Relaxed structures: P6/mmm NbB2(0001) on Pmn21 WTe2(001)

8 cells of NbB2(0001) on 3 of WTe2(001), with [11-20] along [010]; the film is strained by +1.3% and −2.3% in the plane and +0.5% along its normal. The learned potential PET-MAD placed the film on the substrate, for up to three pairs of terminations. DFT then relaxed up to 6 Å on each side of the interface, with the rest of the substrate held and the rest of the film rigid, and the same atoms of each slab alone.

The interface (64 B, 32 Nb, 24 Te and 12 W atoms), relaxed in r2SCAN+rVV10:
132
Lattice="0 6.2794 0 -10.4899 0 0 0 0 38.4" pbc="T T F"
Te -8.733 1.877 6.683
Te -5.237 1.877 6.683
Te -1.74 1.877 6.683
Te -10.486 4.989 7.29
Te -6.99 4.989 7.29
Te -3.493 4.989 7.29
W -10.483 2.506 8.658
W -6.987 2.506 8.658
W -3.49 2.506 8.658
W -8.743 0.273 8.87
W -5.247 0.273 8.87
W -1.75 0.273 8.87
Te -8.746 4.063 10.225
Te -5.249 4.063 10.225
Te -1.752 4.063 10.225
Te -6.993 0.895 10.847
Te -3.497 0.895 10.847
Te 0 0.895 10.847
Te -10.474 3.619 13.848
Te -3.531 3.618 13.849
Te -7.002 3.637 13.874
Te -8.704 0.562 14.42
Te -5.302 0.563 14.421
Te -1.758 0.433 14.539
W -1.758 2.991 15.76
W -8.73 3.006 15.86
W -5.275 3.005 15.861
W -10.271 5.281 15.954
W -7.003 5.255 16.032
W -3.734 5.281 15.954
Te -7.004 1.434 17.415
Te -3.504 1.497 17.586
Te -0.013 1.499 17.588
Te -1.758 4.741 17.668
Te -8.758 4.609 18.052
Te -5.25 4.61 18.052
Nb -1.762 1.47 20.178
Nb -7.006 1.456 20.262
Nb -9.639 2.985 20.25
Nb -4.374 2.985 20.251
Nb -7.006 4.604 20.302
Nb -1.762 4.6 20.343
Nb -9.629 6.178 20.292
Nb -4.383 6.178 20.293
B -8.757 1.454 21.812
B -5.256 1.454 21.812
B -3.502 1.454 21.821
B -0.021 1.454 21.82
B -7.882 3.019 21.799
B -6.131 3.019 21.8
B -2.634 3.01 21.8
B -0.889 3.01 21.799
B -8.763 4.59 21.823
B -5.25 4.59 21.823
B -3.515 4.589 21.811
B -0.008 4.589 21.811
B -7.883 6.17 21.814
B -6.13 6.17 21.814
B -2.631 6.18 21.807
B -0.892 6.18 21.807
Nb -7.007 1.455 23.492
Nb -1.762 1.451 23.505
Nb -9.633 3.028 23.499
Nb -4.38 3.028 23.499
Nb -7.007 4.586 23.495
Nb -1.762 4.595 23.493
Nb -9.629 6.164 23.505
Nb -4.384 6.164 23.505
B -8.755 1.454 25.153
B -5.258 1.454 25.153
B -3.51 1.454 25.153
B -0.013 1.454 25.153
B -7.881 3.024 25.153
B -6.133 3.024 25.153
B -2.636 3.024 25.153
B -0.888 3.024 25.153
B -8.755 4.594 25.153
B -5.258 4.594 25.153
B -3.51 4.594 25.153
B -0.013 4.594 25.153
B -7.881 6.164 25.153
B -6.133 6.164 25.153
B -2.636 6.164 25.153
B -0.888 6.164 25.153
Nb -7.007 1.454 26.821
Nb -1.762 1.454 26.821
Nb -9.629 3.024 26.821
Nb -4.384 3.024 26.821
Nb -7.007 4.594 26.821
Nb -1.762 4.594 26.821
Nb -9.629 6.164 26.821
Nb -4.384 6.164 26.821
B -8.757 1.452 28.484
B -5.259 1.452 28.484
B -3.512 1.452 28.484
B -0.014 1.452 28.484
B -7.882 3.022 28.484
B -6.134 3.022 28.484
B -2.637 3.022 28.484
B -0.889 3.022 28.484
B -8.757 4.592 28.484
B -5.259 4.592 28.484
B -3.512 4.592 28.484
B -0.014 4.592 28.484
B -7.882 6.162 28.484
B -6.134 6.162 28.484
B -2.637 6.162 28.484
B -0.889 6.162 28.484
Nb -7.008 1.45 30.159
Nb -1.763 1.45 30.159
Nb -9.63 3.02 30.159
Nb -4.385 3.02 30.159
Nb -7.008 4.59 30.159
Nb -1.763 4.59 30.159
Nb -9.63 6.159 30.159
Nb -4.385 6.159 30.159
B -8.759 1.45 31.799
B -3.514 1.45 31.799
B -5.258 1.451 31.8
B -0.013 1.451 31.8
B -7.88 3.021 31.8
B -6.136 3.02 31.799
B -2.635 3.021 31.8
B -0.891 3.02 31.799
B -8.759 4.59 31.799
B -5.258 4.591 31.8
B -3.514 4.59 31.799
B -0.013 4.591 31.8
B -7.88 6.161 31.8
B -6.136 6.16 31.799
B -2.635 6.161 31.8
B -0.891 6.16 31.799

The strained slab of P6/mmm NbB2(0001) alone (64 B and 32 Nb atoms), relaxed in r2SCAN+rVV10:
96
Lattice="0 6.2794 0 -10.4899 0 0 0 0 25.6" pbc="T T F"
Nb -7.011 1.451 7.066
Nb -1.766 1.451 7.066
Nb -9.633 3.021 7.066
Nb -4.389 3.021 7.066
Nb -7.011 4.591 7.066
Nb -1.766 4.591 7.066
Nb -9.633 6.16 7.066
Nb -4.388 6.16 7.066
B -8.761 1.451 8.567
B -5.261 1.451 8.567
B -3.515 1.451 8.567
B -0.017 1.451 8.568
B -7.884 3.021 8.567
B -6.138 3.021 8.567
B -2.639 3.021 8.567
B -0.893 3.021 8.567
B -8.761 4.591 8.567
B -5.262 4.591 8.567
B -3.515 4.591 8.567
B -0.017 4.591 8.567
B -7.884 6.161 8.567
B -6.138 6.161 8.567
B -2.639 6.161 8.567
B -0.893 6.16 8.567
Nb -7.011 1.451 10.248
Nb -1.766 1.451 10.248
Nb -9.633 3.021 10.248
Nb -4.388 3.021 10.248
Nb -7.011 4.591 10.248
Nb -1.766 4.591 10.248
Nb -9.633 6.161 10.248
Nb -4.388 6.161 10.248
B -8.759 1.451 11.915
B -5.263 1.451 11.915
B -3.514 1.451 11.915
B -0.018 1.451 11.915
B -7.885 3.021 11.915
B -6.137 3.021 11.915
B -2.64 3.021 11.915
B -0.892 3.021 11.915
B -8.759 4.591 11.915
B -5.263 4.591 11.915
B -3.514 4.591 11.915
B -0.018 4.591 11.915
B -7.885 6.161 11.915
B -6.137 6.161 11.915
B -2.64 6.161 11.915
B -0.892 6.161 11.915
Nb -7.011 1.451 13.583
Nb -1.766 1.451 13.583
Nb -9.633 3.021 13.583
Nb -4.388 3.021 13.583
Nb -7.011 4.591 13.583
Nb -1.766 4.591 13.583
Nb -9.633 6.161 13.583
Nb -4.388 6.161 13.583
B -8.761 1.449 15.245
B -5.264 1.449 15.245
B -3.516 1.449 15.245
B -0.019 1.449 15.245
B -7.886 3.019 15.245
B -6.138 3.019 15.245
B -2.641 3.019 15.245
B -0.893 3.019 15.245
B -8.761 4.589 15.245
B -5.264 4.589 15.245
B -3.516 4.589 15.245
B -0.019 4.589 15.245
B -7.886 6.159 15.245
B -6.138 6.159 15.245
B -2.641 6.159 15.245
B -0.893 6.159 15.245
Nb -7.012 1.447 16.92
Nb -1.767 1.447 16.92
Nb -9.634 3.017 16.92
Nb -4.389 3.017 16.92
Nb -7.012 4.587 16.92
Nb -1.767 4.587 16.92
Nb -9.634 6.156 16.92
Nb -4.389 6.156 16.92
B -8.763 1.447 18.561
B -5.262 1.448 18.562
B -3.518 1.447 18.561
B -0.017 1.448 18.562
B -7.884 3.018 18.562
B -6.141 3.017 18.561
B -2.639 3.018 18.562
B -0.896 3.017 18.561
B -8.763 4.587 18.561
B -5.262 4.588 18.562
B -3.518 4.587 18.561
B -0.017 4.588 18.562
B -7.884 6.158 18.562
B -6.141 6.157 18.561
B -2.639 6.158 18.562
B -0.896 6.157 18.561
